Relaxed crystal structures

MgPt3 (Pm-3m), relaxed in r2SCAN:
{"group": "Pm-3m", "cell": {"a": 3.928}, "sites": [["Mg", "1a", 0, 0, 0], ["Pt", "3c", 0, 0.5, 0.5]]}

MgPt3 (Pm-3m), relaxed in revTPSS:
{"group": "Pm-3m", "cell": {"a": 3.911}, "sites": [["Mg", "1a", 0, 0, 0], ["Pt", "3c", 0, 0.5, 0.5]]}

Pt3Ag (Pm-3m), relaxed in r2SCAN:
{"group": "Pm-3m", "cell": {"a": 3.968}, "sites": [["Pt", "3c", 0, 0.5, 0.5], ["Ag", "1a", 0, 0, 0]]}

Pt3Cd (Pm-3m), relaxed in r2SCAN:
{"group": "Pm-3m", "cell": {"a": 4.004}, "sites": [["Pt", "3c", 0, 0.5, 0.5], ["Cd", "1a", 0, 0, 0]]}

Pt (Fm-3m), relaxed in r2SCAN:
{"group": "Fm-3m", "cell": {"a": 3.94}, "sites": [["Pt", "4a", 0, 0, 0]]}

Pt3Cu (Pm-3m), relaxed in r2SCAN:
{"group": "Pm-3m", "cell": {"a": 3.864}, "sites": [["Cu", "1a", 0, 0, 0], ["Pt", "3c", 0, 0.5, 0.5]]}

Pt3Zn (Pm-3m), relaxed in r2SCAN:
{"group": "Pm-3m", "cell": {"a": 3.895}, "sites": [["Zn", "1a", 0, 0, 0], ["Pt", "3c", 0, 0.5, 0.5]]}
